Relaxed surfaces of MgPt3Ga3 (R3m)

Miller indices refer to the conventional cell with roughly a = 4.3 Å, c = 20.6 Å. A slab's termination, or an adsorbate's site, needn't be the most stable one. Unless it was free, the lattice is the bulk crystal's, which may come from another functional.

A (01-15) slab (12 Ga, 4 Mg and 12 Pt atoms), relaxed in r2SCAN with the first 12 atoms held:
28
Lattice="4.3508 0 0 2.1754 9.3013 0 0 0 24.6632" pbc="T T F"
Pt 4.351 5.475 10.252
Ga 2.175 4.003 10.608
Pt 4.351 2.524 10.957
Mg 2.175 0.895 11.168
Pt 2.175 8.812 11.603
Ga 4.351 7.324 11.944
Ga 4.351 4.45 12.719
Pt 2.175 2.931 13.032
Ga 4.351 1.459 13.387
Pt 4.351 9.282 13.736
Mg 2.175 7.652 13.947
Pt 4.351 6.268 14.383
Ga 4.351 6.307 7.676
Pt 2.174 7.83 7.745
Ga 4.35 9.135 7.718
Mg 4.351 3.448 7.947
Pt 2.175 5.03 8.271
Pt 2.176 2.093 8.803
Ga 4.351 0.663 9.127
Ga 2.176 6.89 10.079
Ga 2.174 4.86 14.681
Ga 2.178 1.869 15.506
Pt 4.353 0.43 15.776
Ga 4.352 8.275 16.298
Pt 2.175 6.887 16.396
Pt 2.177 3.916 16.938
Ga 4.352 2.639 17.026
Mg 4.351 5.517 17.21

A (11-20) slab (15 Ga, 5 Mg and 15 Pt atoms), relaxed in r2SCAN:
35
Lattice="7.3067 0 0 -2.5907 7.0765 0 0 0 23.0216" pbc="T T F"
Mg 2.396 0.893 6.927
Ga -0.053 2.692 7.115
Ga 4.83 4.283 7.099
Ga 2.23 6.207 7.123
Pt 2.394 3.656 7.25
Pt -0.201 5.239 7.229
Pt 4.958 1.703 7.411
Pt 1.177 1.718 9.244
Ga -1.422 6.163 9.224
Ga 3.599 2.699 9.329
Pt 3.618 0.023 9.371
Ga 6.175 0.863 9.434
Mg 0.943 4.358 9.358
Pt 3.511 5.366 9.473
Mg 2.153 0.806 11.511
Pt 4.824 1.826 11.511
Ga -0.115 2.653 11.511
Pt 2.357 3.489 11.511
Ga 4.822 4.488 11.511
Pt -0.172 5.289 11.511
Ga 2.26 6.242 11.511
Pt 3.511 5.366 13.549
Ga 6.175 0.863 13.587
Pt 3.618 0.023 13.651
Ga 3.599 2.699 13.693
Mg 0.943 4.358 13.663
Pt 1.177 1.718 13.778
Ga -1.422 6.163 13.798
Pt 4.958 1.703 15.61
Pt 2.394 3.656 15.772
Pt -0.201 5.239 15.793
Ga -0.053 2.692 15.907
Ga 4.83 4.283 15.923
Ga 2.23 6.207 15.899
Mg 2.396 0.893 16.094

A (0001) slab (6 Ga, 2 Mg and 6 Pt atoms), relaxed in r2SCAN with the first 6 atoms held:
14
Lattice="4.3508 0 0 -2.1754 3.7679 0 0 0 26.4456" pbc="T T F"
Ga 2.175 1.256 10.669
Pt 0 2.512 11.515
Ga 0 0 12.424
Ga 0 2.512 14.021
Pt 0 0 14.889
Mg 2.175 1.256 15.616
Ga 0 0 7.232
Pt 2.175 1.256 8.018
Mg 0 2.512 8.7
Pt 0 0 9.873
Pt 0 2.512 16.626
Ga 0 0 17.586
Pt 2.175 1.256 18.4
Ga 0 2.512 19.26

A (01-18) slab (15 Ga, 5 Mg and 15 Pt atoms), relaxed in r2SCAN with the first 7 atoms held:
35
Lattice="4.3508 0 0 0 12.167 0 0 0 23.0168" pbc="T T F"
Mg 0 7.296 11.41
Ga 0 4.322 11.509
Pt 2.175 5.849 11.517
Ga 0 1.347 11.607
Pt 2.175 8.931 11.577
Ga 0 10.45 11.574
Pt 2.175 11.965 11.565
Mg 0 1.456 6.639
Ga 0 4.264 7.183
Ga 0 10.784 7.242
Pt 2.175 12.152 7.263
Pt 2.175 2.894 7.401
Pt 2.175 5.702 7.574
Ga 0 6.988 7.741
Mg 2.175 10.401 9.183
Pt 0 8.964 9.254
Ga 2.175 1.308 9.383
Ga 2.175 7.443 9.391
Pt 0 2.785 9.511
Pt 0 12.014 9.527
Ga 2.175 4.241 9.633
Mg 2.175 4.221 13.516
Ga 2.175 1.318 13.597
Pt 0 2.729 13.647
Pt 0 5.817 13.607
Ga 2.175 7.377 13.724
Ga 2.175 10.397 13.746
Pt 0 8.886 13.808
Ga 0 10.774 15.494
Pt 2.175 12.066 15.592
Pt 2.175 2.909 15.738
Pt 2.175 5.79 15.674
Ga 0 7.19 15.868
Ga 0 4.299 15.962
Mg 0 1.392 16.237
